Relaxed crystal structures

La2Re2Ga2C (C2/m), relaxed in r2SCAN:
{"group": "C2/m", "cell": {"a": 11.069, "b": 3.976, "c": 7.557, "beta": 124.8}, "sites": [["La", "4i", 0.4253, 0, 0.7009], ["Re", "4i", 0.2018, 0, 0.0621], ["Ga", "4i", 0.1393, 0, 0.6738], ["C", "2a", 0, 0, 0]]}

Y2ReC2 (Pnma), relaxed in r2SCAN:
{"group": "Pnma", "cell": {"a": 6.571, "b": 5.117, "c": 9.889}, "sites": [["Y", "4c", 0.8198, 0.25, 0.0562], ["Y", "4c", 0.4665, 0.25, 0.7842], ["Re", "4c", 0.2778, 0.25, 0.1357], ["C", "4c", 0.1801, 0.25, 0.954], ["C", "4c", 0.0452, 0.25, 0.2593]]}

CsReC2 (Fd-3m), relaxed in PBE:
{"group": "Fd-3m", "origin": 2, "cell": {"a": 8.832}, "sites": [["Re", "8a", 0.125, 0.125, 0.125], ["Cs", "8b", 0.375, 0.375, 0.375], ["C", "16c", 0, 0, 0]]}

SrLaReC2 (Pnma), relaxed in PBE:
{"group": "Pnma", "cell": {"a": 6.713, "b": 5.506, "c": 10.771}, "sites": [["La", "4c", 0.8004, 0.25, 0.0485], ["Sr", "4c", 0.4633, 0.25, 0.7785], ["Re", "4c", 0.2655, 0.25, 0.1503], ["C", "4c", 0.1939, 0.25, 0.9812], ["C", "4c", 0.0283, 0.25, 0.2563]]}

CaLaReC2 (Pnma), relaxed in r2SCAN:
{"group": "Pnma", "cell": {"a": 6.576, "b": 5.286, "c": 10.812}, "sites": [["La", "4c", 0.7843, 0.25, 0.0493], ["Ca", "4c", 0.4694, 0.25, 0.7689], ["Re", "4c", 0.2645, 0.25, 0.1494], ["C", "4c", 0.2132, 0.25, 0.979], ["C", "4c", 0.0237, 0.25, 0.2544]]}

Ca2ReC2 (Pnma), relaxed in r2SCAN:
{"group": "Pnma", "cell": {"a": 6.744, "b": 5.155, "c": 10.388}, "sites": [["Ca", "4c", 0.8211, 0.25, 0.0435], ["Ca", "4c", 0.4541, 0.25, 0.7931], ["Re", "4c", 0.2666, 0.25, 0.155], ["C", "4c", 0.2105, 0.25, 0.9822], ["C", "4c", 0.0345, 0.25, 0.2655]]}

NaCaReC2 (Pnma), relaxed in r2SCAN:
{"group": "Pnma", "cell": {"a": 6.571, "b": 5.116, "c": 10.927}, "sites": [["Ca", "4c", 0.8048, 0.25, 0.0379], ["Na", "4c", 0.4306, 0.25, 0.7926], ["Re", "4c", 0.2712, 0.25, 0.1604], ["C", "4c", 0.2142, 0.25, 0.9973], ["C", "4c", 0.0414, 0.25, 0.266]]}

SrCaReC2 (Pnma), relaxed in r2SCAN:
{"group": "Pnma", "cell": {"a": 6.749, "b": 5.228, "c": 11.247}, "sites": [["Sr", "4c", 0.8088, 0.25, 0.0389], ["Ca", "4c", 0.4388, 0.25, 0.8018], ["Re", "4c", 0.2772, 0.25, 0.1631], ["C", "4c", 0.2455, 0.25, 1.0011], ["C", "4c", 0.0378, 0.25, 0.2591]]}

Ca3ReC3 (P63/m), relaxed in r2SCAN:
{"group": "P6_3/m", "cell": {"a": 7.69, "c": 5.212}, "sites": [["Ca", "6h", 0.3667, 0.2642, 0.25], ["Re", "2c", "1/3", "2/3", 0.25], ["C", "6h", 0.1188, 0.4007, 0.25]]}

Ca2ReGeC (Pnma), relaxed in PBE:
{"group": "Pnma", "cell": {"a": 8.598, "b": 5.505, "c": 9.842}, "sites": [["Ca", "4c", 0.8532, 0.25, 0.0135], ["Ca", "4c", 0.4017, 0.25, 0.8563], ["Re", "4c", 0.2072, 0.25, 0.1588], ["C", "4c", 0.1489, 0.25, 0.9857], ["Ge", "4c", -0.0105, 0.25, 0.3184]]}
